Relaxed structures: Fm-3m TbAs(100) on Pm-3m Ni3Si(111)

6 cells of TbAs(100) on 5 of Ni3Si(111), with [01-1] along [1-21]; the film is strained by +2.8% and −1.0% in the plane and +0.0% along its normal. The learned potential PET-MAD placed the film on the substrate, for up to three pairs of terminations. DFT then relaxed up to 6 Å on each side of the interface, with the rest of the substrate held and the rest of the film rigid, and the same atoms of each slab alone.

The interface (24 As, 90 Ni, 30 Si and 24 Tb atoms), relaxed in r2SCAN+rVV10:
168
Lattice="0 8.4701 0 -12.2255 -4.235 0 0 0 34.56" pbc="T T F"
Ni -12.223 -2.803 6.774
Si -9.781 -2.818 6.783
Ni -11.01 -0.71 6.773
Ni -8.538 -0.71 6.779
Ni -6.12 -0.71 6.773
Ni -3.648 -0.71 6.779
Ni -9.778 1.432 6.774
Si -7.336 1.417 6.783
Ni -4.888 1.432 6.774
Si -2.446 1.417 6.783
Ni -10.983 3.525 6.779
Ni -8.565 3.525 6.773
Ni -6.093 3.525 6.779
Ni -3.675 3.525 6.773
Ni -1.203 3.525 6.779
Ni -7.333 5.667 6.774
Si -4.891 5.652 6.783
Ni -2.443 5.667 6.774
Si -0.001 5.652 6.783
Ni -1.23 7.761 6.773
Si -12.222 -1.409 8.719
Si -7.331 -1.409 8.719
Si -9.777 2.826 8.719
Si -4.886 2.826 8.719
Si -2.441 7.061 8.719
Ni -11.01 -3.525 8.758
Ni -9.781 -1.407 8.757
Ni -4.891 -1.407 8.757
Ni -11.007 0.707 8.753
Ni -8.565 0.71 8.758
Ni -6.117 0.707 8.753
Ni -3.675 0.71 8.758
Ni -1.227 0.707 8.753
Ni -7.336 2.828 8.757
Ni -2.446 2.828 8.757
Ni -8.562 4.942 8.753
Ni -6.12 4.945 8.758
Ni -3.672 4.942 8.753
Ni -1.23 4.945 8.758
Ni -0.001 7.063 8.757
Ni -11.005 -2.114 10.731
Ni -8.557 -2.118 10.729
Ni -6.115 -2.114 10.731
Si -9.779 0.002 10.739
Ni -7.338 -0.001 10.729
Si -4.889 0.002 10.739
Ni -2.447 -0.001 10.729
Si 0.001 0.002 10.739
Ni -11.002 2.117 10.729
Ni -8.56 2.121 10.731
Ni -6.112 2.117 10.729
Ni -3.67 2.121 10.731
Ni -1.222 2.117 10.729
Ni -9.783 4.234 10.729
Si -7.334 4.237 10.739
Ni -4.893 4.234 10.729
Si -2.444 4.237 10.739
Ni -0.002 4.234 10.729
Ni -3.667 6.352 10.729
Ni -1.225 6.356 10.731
Ni -12.201 -2.821 12.737
Si -9.782 -2.821 12.675
Ni -11.008 -0.702 12.748
Ni -8.557 -0.71 12.735
Ni -6.124 -0.703 12.739
Ni -3.661 -0.708 12.738
Si -12.224 1.415 12.675
Ni -9.798 1.413 12.737
Si -7.338 1.41 12.675
Ni -4.888 1.414 12.711
Si -2.442 1.41 12.674
Ni -11.002 3.527 12.748
Ni -8.565 3.526 12.75
Ni -1.22 3.521 12.748
Ni -7.334 5.641 12.729
Ni -2.443 5.641 12.729
Si -4.89 5.66 12.669
Ni -1.227 7.766 12.735
Ni -6.115 3.522 12.75
Ni -3.67 3.527 12.75
Ni -10.96 -3.546 14.742
Si -7.325 -1.468 14.735
Ni -9.764 -1.429 14.72
Ni -4.894 -1.39 14.716
Ni -11.041 0.698 14.742
Ni -8.563 0.738 14.69
Ni -1.212 0.748 14.689
Ni -6.115 0.765 14.684
Ni -3.66 0.757 14.684
Ni -7.361 2.811 14.747
Ni -2.43 2.811 14.745
Ni -8.57 4.968 14.724
Ni -6.074 4.961 14.714
Ni -3.703 4.967 14.714
Ni -1.206 4.961 14.721
Si -2.457 7.002 14.736
Ni -0.026 7.043 14.72
Si -12.217 -1.43 14.76
Si -9.789 2.802 14.761
Si -4.89 2.832 14.756
Si -9.77 -0.035 16.543
Si -7.314 4.262 16.474
Si -2.461 4.261 16.472
Si -0.012 8.439 16.544
Ni -7.308 -0.066 16.584
Ni -2.456 -0.066 16.585
Si -4.888 0.001 16.573
Ni -11.001 -2.151 16.754
Ni -11.012 2.098 16.754
Ni -6.111 2.112 16.805
Ni -3.677 2.097 16.804
Ni -9.71 4.158 16.809
Ni -4.883 4.221 16.82
Ni -0.053 4.161 16.805
Ni -6.083 6.348 16.816
Ni -3.695 6.356 16.815
Ni -8.574 -2.131 16.881
Ni -8.565 2.001 16.853
Ni -1.222 2.018 16.851
Ni -1.209 6.33 16.879
As -4.885 2.737 18.898
As -4.886 -1.556 19.022
As -9.049 2.789 19.02
As -0.717 2.787 19.019
Tb -6.951 0.58 19.141
Tb -2.821 0.579 19.141
As -0.803 6.943 19.144
As -8.963 -1.527 19.151
Tb -10.962 0.637 19.249
Tb -6.959 4.856 19.216
Tb -2.812 4.855 19.213
Tb -11.03 -3.597 19.252
Tb -8.951 -1.501 22.021
Tb -4.884 -1.503 21.993
As -6.92 0.624 22.01
As -2.85 0.624 22.009
Tb -8.964 2.737 22
Tb -4.884 2.724 21.972
Tb -0.805 2.738 21.998
As -6.913 4.837 22.046
As -2.857 4.837 22.046
Tb -0.818 6.967 22.021
As -11 -3.624 22.068
As -10.997 0.612 22.068
Tb -10.996 -3.624 24.924
As -8.961 -1.506 24.893
As -4.886 -1.506 24.893
Tb -10.996 0.611 24.924
Tb -6.92 0.611 24.924
Tb -2.845 0.611 24.924
As -8.961 2.729 24.893
As -4.886 2.729 24.893
As -0.811 2.729 24.893
Tb -6.92 4.846 24.924
Tb -2.845 4.846 24.924
As -0.811 6.964 24.893
Tb -8.961 -1.504 27.706
Tb -4.886 -1.504 27.706
Tb -8.961 2.731 27.706
Tb -4.886 2.731 27.706
Tb -0.81 2.731 27.706
Tb -0.81 6.966 27.706
As -10.996 -3.623 27.846
As -10.996 0.612 27.846
As -6.921 0.612 27.846
As -2.846 0.612 27.846
As -6.921 4.847 27.846
As -2.846 4.847 27.846

The strained slab of Fm-3m TbAs(100) alone (24 As and 24 Tb atoms), relaxed in r2SCAN+rVV10:
48
Lattice="0 8.4701 0 -12.2255 -4.235 0 0 0 22.4" pbc="T T F"
As -8.96 -1.49 6.815
As -4.885 -1.49 6.815
As -8.96 2.745 6.815
As -4.885 2.745 6.815
As -0.809 2.745 6.815
As -0.809 6.98 6.815
Tb -10.999 -3.607 6.959
Tb -10.999 0.629 6.959
Tb -6.924 0.629 6.959
Tb -2.849 0.629 6.959
Tb -6.924 4.864 6.959
Tb -2.849 4.864 6.959
Tb -8.96 -1.491 9.735
Tb -4.884 -1.491 9.735
Tb -8.96 2.744 9.735
Tb -4.884 2.744 9.735
Tb -0.809 2.744 9.735
Tb -0.809 6.979 9.735
As -10.999 -3.608 9.776
As -10.999 0.627 9.776
As -6.923 0.627 9.776
As -2.848 0.627 9.776
As -6.923 4.862 9.776
As -2.848 4.862 9.776
As -8.96 -1.494 12.632
As -4.884 -1.494 12.632
As -8.96 2.741 12.632
As -4.884 2.741 12.632
As -0.809 2.741 12.632
As -0.809 6.976 12.632
Tb -10.994 -3.611 12.662
Tb -10.994 0.624 12.662
Tb -6.919 0.624 12.662
Tb -2.844 0.624 12.662
Tb -6.919 4.859 12.662
Tb -2.844 4.859 12.662
Tb -8.959 -1.492 15.445
Tb -4.884 -1.492 15.445
Tb -8.959 2.743 15.445
Tb -4.884 2.743 15.445
Tb -0.809 2.743 15.445
Tb -0.809 6.978 15.445
As -10.995 -3.61 15.585
As -10.995 0.625 15.585
As -6.92 0.625 15.585
As -2.845 0.625 15.585
As -6.92 4.86 15.585
As -2.845 4.86 15.585
